Relaxed structures from a DFT study of interstitial H near the interface of amorphous HfO2 on amorphous In3GaZn2O8

They can include metastable forms and reference structures, such as a clean host or a free molecule. Learned potentials proposed many of the starting structures, and made any amorphous part.

A periodic cell (Ga10HHf40In30O160Zn20, charge +1), relaxed in HSE06:
261
Lattice="11 0 0 0 11 0 0 0 26.6804" pbc="T T T"
O 4.339 5.785 0.338
In 1.711 9.244 0.254
O 5.053 0.026 0.529
Ga 0.829 4.082 0.732
O 3.467 8.292 0.729
In 9.639 1.828 0.944
O 10.5 5.394 0.913
Zn 5.073 1.885 1.098
O 0.401 7.79 1.122
O 7.027 5.31 1.431
Zn 6.903 7.393 1.414
O 7.415 9.676 1.477
O 8.854 7.36 1.601
In 9.605 9.4 1.785
In 1.899 0.941 1.928
O 0.603 2.598 1.903
O 1.936 5.075 1.946
O 0.692 10.217 1.891
In 4.858 9.525 1.96
In 3.65 6.542 2.106
Zn 7.206 0.427 2.294
In 8.893 5.257 2.345
O 3.564 2.142 2.426
Zn 5.92 4.143 2.439
Ga 0.722 6.459 2.395
O 9.226 0.412 2.469
O 6.426 2.294 2.534
O 9.163 3.198 2.765
O 5.375 7.632 2.759
O 3.112 10.411 2.923
Zn 3.02 3.822 3.206
O 2.102 7.348 3.289
O 4.591 5.051 3.454
O 10.487 5.962 3.648
O 5.765 10.71 3.563
In 1.522 9.254 3.669
Zn 4.207 0.852 3.847
O 10.252 9.107 3.895
Zn 7.747 2.455 3.986
In 0.011 3.339 3.972
O 7.883 5.626 4.239
O 0.668 1.264 4.28
In 9.918 0.142 4.486
In 5.758 6.603 4.648
In 9.206 7.389 4.62
O 1.869 3.956 4.716
O 7.266 8.114 4.87
O 7.994 0.704 4.955
In 6.632 9.957 5.327
O 3.477 1.262 5.537
O 9.794 3.68 5.597
O 7.056 3.104 5.726
O 3.818 6.934 5.695
O 1.837 9.36 5.733
Ga 8.082 4.655 5.848
In 2.646 5.229 6.128
In 1.54 0.991 6.21
O 6.319 5.548 6.343
O 4.76 9.677 6.395
O 10.616 0.011 6.488
O 9.869 7.817 6.537
Ga 3.315 8.49 6.536
Zn 5.502 3.6 6.928
Zn 0.232 9.133 6.865
Ga 4.271 0.379 6.956
In 7.635 1.433 6.985
O 7.51 10.354 7.197
O 1.006 5.442 7.334
O 5.567 1.571 7.405
O 3.831 4.32 7.527
O 8.797 5.193 7.506
In 10.612 3.902 7.586
O 0.88 2.175 7.869
Ga 9.178 6.915 7.936
O 2.761 0.216 7.974
O 9.157 2.315 8.036
Zn 6.246 6.094 8.138
O 2.71 8.113 8.255
In 10.364 0.606 8.532
O 0.375 9.721 8.744
O 6.291 4.166 8.845
Zn 1.488 6.619 8.767
O 7.578 7.481 8.773
In 7.116 9.568 9.041
Zn 2.154 1.891 9.315
O 10.496 6.968 9.262
Zn 5.465 1.35 9.433
O 7.338 1.463 9.601
In 4.243 4.475 9.6
In 2.461 9.76 9.584
O 5.316 10.402 9.63
In 8.068 3.51 9.659
O 10.111 4.263 9.787
O 5.162 6.472 9.797
O 3.98 2.425 9.858
O 9.002 10.016 9.857
Ga 10.425 8.732 10.099
O 2.536 5.802 10.237
O 10.436 1.102 10.538
O 2.185 0.446 10.764
Ga 9.854 5.872 10.847
In 6.881 6.938 10.929
O 1.081 8.56 10.977
O 1.68 3.025 11.069
In 8.445 0.76 11.151
O 8.043 5.31 11.156
In 3.716 7.209 11.233
O 6.783 8.948 11.34
O 9.39 7.656 11.364
O 3.67 9.192 11.362
In 10.671 2.973 11.522
Ga 5.266 10.126 11.55
O 8.568 2.805 11.699
Zn 0.663 0.24 11.94
In 3.478 1.897 11.889
O 4.044 4.151 11.947
In 2.011 4.831 12.066
O 5.357 0.915 12.197
O 10.855 5.147 12.292
O 5.382 6.719 12.548
In 8.612 8.958 12.755
Zn 8.019 4.185 12.92
O 7.85 10.918 12.877
In 0.995 8.303 13.001
O 10.527 9.873 12.984
O 2.537 6.705 13.117
O 10.836 1.584 13.188
Ga 4.945 5.052 13.241
O 2.592 0.96 13.548
O 6.316 3.986 13.739
O 5.2 9.875 13.654
O 1.539 3.837 13.85
Zn 5.809 8.027 13.996
O 7.683 7.828 14.123
Hf 6.325 0.485 14.215
O 10.662 7.182 14.169
Zn 3.365 10.334 14.327
Zn 9.861 0.257 14.384
O 8.954 4.769 14.477
Hf 0.006 5.052 14.534
Hf 1.22 1.977 14.72
O 2.108 8.78 14.728
O 4.313 5.316 14.972
H 10.645 7.588 15.046
O 5.122 1.923 15.102
O 8.171 0.42 15.286
Zn 8.309 6.596 15.42
Hf 3.069 6.984 15.36
O 10.69 3.183 15.461
O 0.486 0.146 15.558
Hf 5.782 3.875 15.75
O 4.819 7.99 15.659
O 1.513 5.777 15.875
O 5.933 10.794 16.181
O 2.462 2.355 16.287
O 7.435 2.729 16.308
O 3.148 10.697 16.276
O 7.007 5.346 16.408
O 10.003 5.874 16.364
Hf 9.102 3.907 16.559
Hf 1.39 9.749 16.717
Hf 4.343 1.205 16.89
O 7.62 7.88 17.031
Hf 7.804 0.854 17.227
O 2.464 7.819 17.249
Hf 5.813 8.925 17.178
O 4.69 3.386 17.347
O 10.793 8.279 17.279
Hf 0.632 6.37 17.679
O 9.474 10.665 17.662
O 0.135 4.125 17.752
Hf 2.009 3.32 17.953
O 9.303 2.106 18.083
O 5.98 1.264 18.328
O 8.572 4.639 18.335
Hf 9.033 8.774 18.303
Hf 7.041 6.051 18.354
O 5.298 7.398 18.41
O 4.504 9.903 18.502
O 7.227 9.988 18.481
O 1.323 10.637 18.506
O 3.389 1.903 18.71
O 2.202 5.194 18.743
O 0.929 2.08 19.138
Hf 10.499 0.546 19.212
O 5.939 4.846 19.347
Hf 3.626 8.158 19.416
Hf 5.263 3.006 19.458
Hf 10.045 3.669 19.479
O 10.678 5.914 19.544
O 8.327 7.195 19.495
O 1.516 7.729 19.754
O 10.044 9.459 19.948
Hf 5.907 10.698 20.007
Hf 2.509 0.684 20.11
O 6.854 2.483 20.513
O 4.538 1.03 20.736
O 9.824 1.915 20.655
Hf 1.53 5.79 20.654
O 3.63 6.582 20.68
O 8.759 4.507 20.812
O 2.722 9.718 20.755
O 5.069 9.033 20.892
O 0.63 0.18 21.003
O 0.506 3.97 21.023
O 4.311 3.683 21.166
Hf 9.292 6.371 21.156
Hf 0.707 9.075 21.193
O 7.341 10.642 21.347
O 2.301 1.914 21.735
O 0.106 6.989 21.901
Hf 7.47 3.515 22.023
Hf 0.311 2.127 22.072
O 8.027 7.632 22.106
Hf 4.392 5.493 22.242
O 6.407 5.235 22.4
O 2.256 5.638 22.548
Hf 3.905 9.14 22.6
Hf 4.16 2.147 22.663
Hf 8.2 9.543 22.665
O 1.965 8.565 22.827
O 10.213 9.414 22.787
O 4.216 0.031 23.126
O 8.848 5.401 23.119
O 6.195 2.364 23.27
O 8.902 2.623 23.264
O 4.801 7.381 23.282
O 4.038 4.049 23.646
O 0.598 0.676 23.716
O 0.433 3.241 23.801
Hf 7.254 6.614 23.818
Hf 1.347 6.874 23.832
O 8.618 10.929 24.248
O 7.27 8.674 24.269
Hf 9.735 4.207 24.532
O 3.213 1.82 24.563
Hf 7.542 1.71 24.679
Hf 10.508 10.254 24.686
O 6.14 0.209 24.946
O 10.927 5.916 24.915
O 3.738 9.207 24.856
O 5.748 5.809 25.009
O 2.808 6.314 25.055
O 0.581 8.511 25.239
Hf 4.132 0.119 25.267
Hf 1.179 1.903 25.252
O 8.05 3.523 25.472
O 8.386 6.303 25.518
Hf 3.859 4.35 25.612
Hf 4.486 7.402 25.599
Hf 7.291 9.905 26.082
O 10.851 0.578 26.187
O 10.601 3.127 26.197
O 9.296 9.165 26.225
O 2.168 3.515 26.273
Zn 6.776 4.702 26.301
O 5.278 3.203 26.413
Hf 10.021 7.116 26.365
O 2.38 0.297 26.507
O 7.95 0.979 26.635
O 6.039 8.314 26.562

A periodic cell (Ga10HHf40In30O160Zn20, charge -1), relaxed in HSE06:
261
Lattice="11 0 0 0 11 0 0 0 26.6804" pbc="T T T"
O 4.346 5.796 0.326
In 1.721 9.251 0.264
O 5.046 0.044 0.535
O 3.481 8.299 0.718
Ga 0.835 4.084 0.757
O 10.514 5.404 0.925
In 9.645 1.832 0.961
Zn 5.075 1.899 1.117
O 0.411 7.794 1.117
O 7.04 5.318 1.431
Zn 6.905 7.405 1.423
O 7.432 9.687 1.471
O 8.859 7.367 1.567
In 9.61 9.408 1.798
In 1.91 0.95 1.929
O 0.608 2.595 1.916
O 0.698 10.225 1.895
O 1.946 5.075 1.967
In 4.855 9.53 1.958
In 3.666 6.538 2.107
Zn 7.22 0.425 2.317
O 3.565 2.162 2.442
In 8.903 5.284 2.362
Ga 0.735 6.468 2.402
O 9.237 0.423 2.491
O 6.457 2.299 2.522
Zn 5.95 4.144 2.451
O 9.18 3.221 2.776
O 5.382 7.638 2.759
O 3.109 10.417 2.921
Zn 3.03 3.831 3.278
O 2.119 7.376 3.256
O 4.612 5.048 3.441
O 5.763 10.717 3.549
O 10.493 5.998 3.659
In 1.518 9.264 3.692
Zn 4.2 0.847 3.86
O 10.243 9.109 3.886
Zn 7.776 2.454 3.992
In 0.007 3.348 4.016
O 7.893 5.633 4.248
O 0.646 1.281 4.322
In 9.924 0.122 4.543
In 5.759 6.59 4.676
In 9.224 7.398 4.684
O 1.849 4.01 4.756
O 7.268 8.113 4.856
O 7.992 0.687 4.957
In 6.613 9.947 5.328
O 3.447 1.31 5.515
O 9.798 3.68 5.642
O 7.062 3.103 5.7
O 3.812 6.907 5.659
O 1.819 9.291 5.736
Ga 8.085 4.663 5.869
In 2.592 5.262 6.239
In 1.507 1.092 6.27
O 4.715 9.708 6.304
O 6.322 5.536 6.369
O 10.629 0.002 6.541
Ga 3.329 8.467 6.505
O 9.894 7.9 6.563
Ga 4.235 0.396 6.928
Zn 5.507 3.602 6.892
In 7.596 1.421 6.987
Zn 0.307 9.146 6.996
O 7.402 10.355 7.212
O 5.539 1.572 7.402
O 3.837 4.272 7.502
O 8.819 5.296 7.46
O 1.005 5.499 7.492
In 10.564 3.951 7.684
O 2.704 0.246 7.902
O 0.84 2.232 7.92
Ga 9.147 7.026 7.962
O 9.079 2.287 8.067
Zn 6.374 6.048 8.21
O 2.804 8.094 8.228
In 10.28 0.546 8.587
O 7.543 7.542 8.742
O 6.34 4.067 8.804
O 0.451 9.732 8.879
Zn 1.464 6.699 8.996
In 7.001 9.615 9.089
O 10.391 6.999 9.321
Zn 5.405 1.309 9.435
Zn 2.108 1.921 9.369
In 2.593 9.753 9.536
In 4.319 4.452 9.561
O 4.988 10.383 9.565
O 7.278 1.266 9.711
O 9.006 10.025 9.73
In 8.022 3.351 9.763
O 10.021 4.212 9.796
O 3.965 2.447 9.882
O 5.29 6.393 9.861
O 2.664 5.62 10.241
Ga 10.473 8.78 10.293
O 10.403 1.17 10.537
O 2.3 0.429 10.722
O 1.37 7.982 10.678
Ga 9.786 5.884 10.812
In 7.022 7.048 11.112
In 3.774 7.166 11.12
O 6.582 9.04 11.124
In 8.49 0.559 11.246
O 1.625 2.933 11.185
O 8 5.246 11.176
O 9.174 7.659 11.389
In 10.592 2.983 11.621
O 3.552 9.133 11.554
Ga 5.139 10.121 11.55
O 8.497 2.687 11.781
Zn 0.761 0.35 11.859
In 3.521 1.906 11.928
O 10.846 9.637 12.042
O 4.035 4.043 12.108
In 2.022 4.763 12.095
O 5.377 0.888 12.203
O 10.853 5.146 12.169
O 5.362 6.736 12.552
In 1.353 8.281 12.761
Zn 8.025 4.19 12.925
O 7.909 10.688 12.963
O 10.798 1.423 13.2
O 2.635 6.57 13.159
In 9.183 8.769 13.239
Ga 4.945 5.086 13.277
O 2.597 0.972 13.555
O 5.206 9.857 13.676
O 6.365 4.089 13.817
O 10.801 7.339 13.796
O 1.262 3.897 13.925
O 7.687 7.517 13.922
Zn 5.88 8.052 13.981
Hf 6.373 0.45 14.167
Zn 3.375 10.36 14.325
O 9.149 4.604 14.442
Hf 10.987 5.489 14.39
Zn 9.831 0.33 14.633
Hf 1.146 1.991 14.719
O 2.225 8.762 14.66
H 9.649 9.597 14.778
O 4.307 5.304 15.019
O 5.206 1.946 15.123
O 8.083 0.705 15.309
Hf 3.136 6.996 15.343
O 0.617 0.051 15.521
Zn 8.264 6.673 15.513
O 10.498 2.546 15.692
O 4.899 7.981 15.676
Hf 5.8 3.918 15.793
O 1.514 5.881 15.842
O 2.486 2.351 16.237
O 5.958 10.783 16.187
O 10.013 5.95 16.26
O 3.208 10.67 16.306
O 6.919 5.485 16.406
O 7.444 2.881 16.486
Hf 9.252 3.87 16.454
Hf 1.436 9.729 16.713
Hf 4.351 1.22 16.846
O 7.662 7.968 17.014
Hf 5.828 8.954 17.189
Hf 7.783 0.948 17.259
O 2.522 7.825 17.282
O 4.625 3.435 17.367
O 10.835 8.301 17.386
O 0.16 4.155 17.642
Hf 0.647 6.405 17.635
O 9.469 10.715 17.634
Hf 2.047 3.329 17.895
O 9.269 2.108 18.23
O 8.653 4.696 18.244
O 5.949 1.289 18.322
Hf 9.059 8.831 18.305
Hf 7.09 6.043 18.352
O 5.34 7.415 18.444
O 4.517 9.908 18.541
O 7.235 10.03 18.53
O 1.325 10.67 18.503
O 3.378 1.901 18.69
O 2.201 5.197 18.728
O 0.92 2.144 19.115
Hf 10.498 0.593 19.203
O 6.002 4.824 19.344
Hf 5.251 3.013 19.442
Hf 10.066 3.701 19.434
Hf 3.65 8.162 19.398
O 10.706 5.914 19.526
O 8.368 7.228 19.486
O 1.537 7.75 19.778
O 10.039 9.52 19.97
Hf 5.918 10.718 20.021
Hf 2.511 0.696 20.093
O 6.838 2.456 20.515
Hf 1.548 5.803 20.631
O 4.532 1.054 20.734
O 9.845 1.958 20.692
O 3.654 6.578 20.665
O 8.741 4.524 20.755
O 2.738 9.741 20.761
O 5.09 9.051 20.919
O 0.647 0.215 21
O 0.505 4.007 21.035
Hf 9.316 6.374 21.127
O 4.318 3.705 21.16
Hf 0.72 9.105 21.182
O 7.329 10.663 21.397
O 2.314 1.945 21.726
O 0.115 7.006 21.894
Hf 7.492 3.507 21.992
Hf 0.329 2.167 22.066
O 8.049 7.629 22.099
Hf 4.405 5.508 22.235
O 6.423 5.229 22.397
O 2.271 5.656 22.537
Hf 3.914 9.163 22.595
Hf 4.165 2.163 22.653
Hf 8.218 9.541 22.665
O 1.973 8.585 22.828
O 10.232 9.427 22.793
O 4.218 0.056 23.13
O 8.873 5.391 23.091
O 6.204 2.378 23.266
O 8.901 2.635 23.275
O 4.804 7.392 23.281
O 4.046 4.064 23.644
O 0.61 0.694 23.722
O 0.429 3.263 23.817
Hf 7.281 6.603 23.802
Hf 1.356 6.888 23.814
O 7.297 8.662 24.271
O 8.628 10.929 24.252
Hf 9.727 4.232 24.547
O 3.217 1.843 24.568
Hf 7.55 1.719 24.671
Hf 10.525 10.267 24.684
O 6.149 0.213 24.949
O 10.947 5.929 24.914
O 3.758 9.225 24.855
O 5.771 5.824 25.006
O 2.819 6.329 25.045
O 0.597 8.526 25.241
Hf 4.138 0.139 25.27
Hf 1.176 1.921 25.256
O 8.046 3.525 25.481
O 8.424 6.267 25.492
Hf 3.856 4.358 25.608
Hf 4.5 7.413 25.586
Hf 7.311 9.913 26.078
O 10.856 0.592 26.19
O 10.601 3.14 26.212
O 9.312 9.169 26.22
O 2.168 3.531 26.28
Zn 6.77 4.704 26.307
O 5.271 3.211 26.417
Hf 10.036 7.126 26.365
O 2.384 0.307 26.509
O 7.966 0.982 26.628
O 6.052 8.326 26.56

A periodic cell (Ga10HHf40In30O160Zn20, net moment 1 μB), relaxed in HSE06:
261
Lattice="11 0 0 0 11 0 0 0 26.6804" pbc="T T T"
O 4.335 5.761 0.325
In 1.721 9.241 0.293
O 5.051 0.005 0.535
O 3.484 8.273 0.721
Ga 0.822 4.069 0.757
O 10.493 5.376 0.899
In 9.631 1.815 0.964
Zn 5.057 1.873 1.107
O 0.423 7.753 1.116
O 7.012 5.299 1.429
Zn 6.905 7.396 1.431
O 7.435 9.652 1.468
O 8.862 7.344 1.561
In 9.623 9.384 1.81
O 0.577 2.584 1.9
O 0.707 10.183 1.924
In 1.866 0.933 2.01
O 1.933 5.046 1.984
In 4.836 9.511 1.984
In 3.665 6.504 2.111
Zn 7.22 0.384 2.321
In 8.887 5.264 2.336
O 3.546 2.148 2.424
Ga 0.742 6.452 2.418
O 9.237 0.397 2.486
O 6.422 2.259 2.523
Zn 5.946 4.119 2.478
O 9.151 3.203 2.761
O 5.38 7.616 2.76
O 3.113 10.398 2.966
Zn 3.015 3.8 3.3
O 2.132 7.34 3.284
O 4.593 5.026 3.458
O 5.78 10.682 3.566
O 10.501 5.926 3.658
Zn 4.251 0.865 3.82
In 1.555 9.226 3.772
O 10.273 9.078 3.901
Zn 7.77 2.407 3.962
In 10.974 3.394 3.991
O 7.888 5.625 4.224
O 0.666 1.309 4.278
In 9.964 0.112 4.529
In 5.757 6.574 4.666
In 9.233 7.377 4.678
O 1.843 3.927 4.81
O 7.267 8.074 4.913
O 8.023 0.658 4.953
In 6.642 9.924 5.35
O 3.489 1.366 5.467
O 7.059 3.074 5.664
O 9.785 3.684 5.656
Ga 8.072 4.646 5.831
O 3.854 6.877 5.757
O 1.873 9.164 5.836
In 1.53 1.303 6.224
In 2.598 5.239 6.232
O 6.297 5.463 6.333
O 4.739 9.713 6.364
O 10.706 0.073 6.539
O 9.882 7.961 6.553
Ga 3.403 8.431 6.609
Zn 5.486 3.572 6.835
Ga 4.248 0.433 6.859
In 7.626 1.428 6.943
Zn 0.3 9.2 6.975
O 7.446 10.368 7.235
O 5.566 1.562 7.414
O 8.769 5.348 7.435
O 3.806 4.187 7.496
O 0.99 5.537 7.461
In 10.525 4.003 7.668
O 2.721 0.387 7.861
O 0.836 2.32 7.943
Ga 9.106 7.09 7.924
O 9.057 2.304 8.1
Zn 6.471 6.008 8.137
O 2.992 8.11 8.441
In 10.321 0.589 8.57
O 6.358 4.038 8.794
O 7.518 7.587 8.751
O 0.522 9.758 8.892
Zn 1.35 6.66 8.991
In 7.037 9.694 9.119
O 10.343 7.023 9.282
Zn 5.4 1.302 9.41
Zn 2.113 2.057 9.386
In 2.635 9.976 9.443
In 4.356 4.43 9.517
O 4.929 10.38 9.618
O 5.341 6.366 9.749
O 7.263 1.186 9.763
In 8.012 3.324 9.769
O 10.006 4.254 9.796
O 9.072 10.039 9.758
O 3.993 2.454 9.925
O 2.695 5.628 10.167
Ga 10.508 8.783 10.271
O 10.427 1.222 10.525
In 3.742 7.388 10.501
O 1.255 7.865 10.705
O 2.312 0.52 10.757
Ga 9.764 5.921 10.792
In 6.969 7.065 11.032
O 1.636 3.011 11.202
O 7.987 5.279 11.194
O 6.599 9.093 11.158
In 8.536 0.569 11.262
O 9.144 7.681 11.345
O 3.473 9.105 11.546
In 10.602 3.066 11.578
Ga 5.09 10.109 11.583
Zn 0.746 0.392 11.828
O 8.513 2.7 11.785
In 3.552 1.941 11.964
In 2.056 4.863 12.039
O 4.02 4.06 12.141
O 10.867 9.675 12.102
O 10.876 5.253 12.158
O 5.388 0.874 12.261
O 5.306 6.786 12.48
In 1.409 8.286 12.722
Zn 8.076 4.233 12.927
In 9.136 8.792 13.107
O 8.121 10.726 13.075
O 10.828 1.513 13.171
Ga 4.987 5.137 13.224
O 2.277 6.469 13.414
O 2.574 1 13.602
O 5.167 9.836 13.648
O 6.404 4.141 13.794
O 1.248 3.953 13.934
O 10.7 7.567 13.895
Zn 5.817 8.01 13.95
O 7.696 7.741 14.082
Hf 6.317 0.405 14.225
O 9.3 4.571 14.398
Hf 0.059 5.668 14.358
Zn 3.375 10.364 14.384
H 0.552 10.145 14.522
Zn 9.653 0.821 14.594
Hf 1.194 2.154 14.641
O 2.227 8.784 14.651
O 4.326 5.313 14.98
O 5.215 1.941 15.094
Hf 3.101 6.955 15.334
O 0.268 10.625 15.305
O 8.01 0.458 15.433
Zn 8.291 6.746 15.566
O 10.46 2.34 15.695
O 4.857 7.967 15.668
Hf 5.827 3.922 15.759
O 1.508 5.855 15.919
O 5.737 10.731 16.14
O 2.436 2.401 16.227
O 10.022 5.975 16.232
O 2.997 10.779 16.31
O 7.514 2.844 16.375
Hf 9.301 3.875 16.407
O 6.946 5.479 16.373
Hf 4.317 1.231 16.839
Hf 1.41 9.617 16.827
O 7.639 7.952 17.069
Hf 5.793 8.922 17.185
O 4.65 3.392 17.322
O 2.452 7.875 17.269
Hf 7.797 0.964 17.351
O 10.777 8.274 17.447
O 0.13 4.106 17.596
Hf 0.599 6.384 17.681
O 9.48 10.711 17.694
Hf 2.018 3.321 17.923
O 8.659 4.68 18.178
O 5.935 1.281 18.302
O 9.236 2.097 18.279
Hf 7.1 6.026 18.341
O 5.308 7.395 18.437
Hf 9.015 8.836 18.37
O 4.487 9.892 18.524
O 7.206 10.052 18.5
O 1.28 10.643 18.523
O 3.357 1.891 18.682
O 2.166 5.182 18.729
O 0.894 2.127 19.124
Hf 10.472 0.58 19.275
O 5.986 4.805 19.294
Hf 5.242 3.004 19.449
Hf 10.044 3.691 19.447
O 10.684 5.876 19.524
O 8.353 7.201 19.505
Hf 3.664 8.154 19.463
O 1.536 7.734 19.785
O 10.007 9.509 20.023
Hf 5.886 10.701 20.025
Hf 2.497 0.695 20.119
O 6.828 2.442 20.504
O 4.514 1.036 20.728
O 9.825 1.961 20.726
O 8.687 4.517 20.705
Hf 1.538 5.789 20.66
O 3.647 6.537 20.67
O 2.723 9.739 20.776
O 5.063 9.024 20.912
O 0.636 0.202 21.027
O 0.48 4 21.04
O 4.314 3.69 21.157
Hf 9.301 6.345 21.16
Hf 0.712 9.086 21.214
O 7.315 10.619 21.369
O 2.302 1.943 21.731
O 0.113 6.986 21.886
Hf 7.495 3.485 22.003
Hf 0.316 2.159 22.11
O 8.048 7.609 22.105
Hf 4.402 5.491 22.259
O 6.418 5.205 22.395
O 2.262 5.64 22.548
Hf 3.902 9.15 22.633
Hf 4.16 2.151 22.671
Hf 8.219 9.525 22.667
O 1.968 8.568 22.837
O 10.234 9.396 22.806
O 4.207 0.046 23.132
O 8.864 5.35 23.064
O 6.201 2.355 23.25
O 8.904 2.617 23.279
O 4.803 7.376 23.274
O 4.038 4.042 23.644
O 0.598 0.683 23.735
O 0.433 3.257 23.829
Hf 7.273 6.584 23.813
Hf 1.354 6.87 23.843
O 8.626 10.914 24.241
O 7.293 8.646 24.26
O 3.215 1.831 24.575
Hf 9.719 4.215 24.565
Hf 7.54 1.695 24.679
Hf 10.517 10.243 24.706
O 6.14 0.193 24.944
O 10.94 5.91 24.907
O 3.765 9.205 24.851
O 5.761 5.801 25
O 2.819 6.306 25.044
Hf 4.129 0.123 25.288
Hf 1.172 1.891 25.285
O 0.601 8.505 25.251
O 8.025 3.509 25.473
O 8.433 6.234 25.47
Hf 3.843 4.325 25.613
Hf 4.498 7.389 25.605
Hf 7.302 9.891 26.083
O 10.851 0.556 26.206
O 10.583 3.106 26.199
O 9.303 9.144 26.211
O 2.149 3.521 26.278
Zn 6.744 4.671 26.315
O 5.262 3.168 26.39
Hf 10.036 7.109 26.368
O 2.38 0.294 26.516
O 6.064 8.287 26.543
O 7.959 0.958 26.62
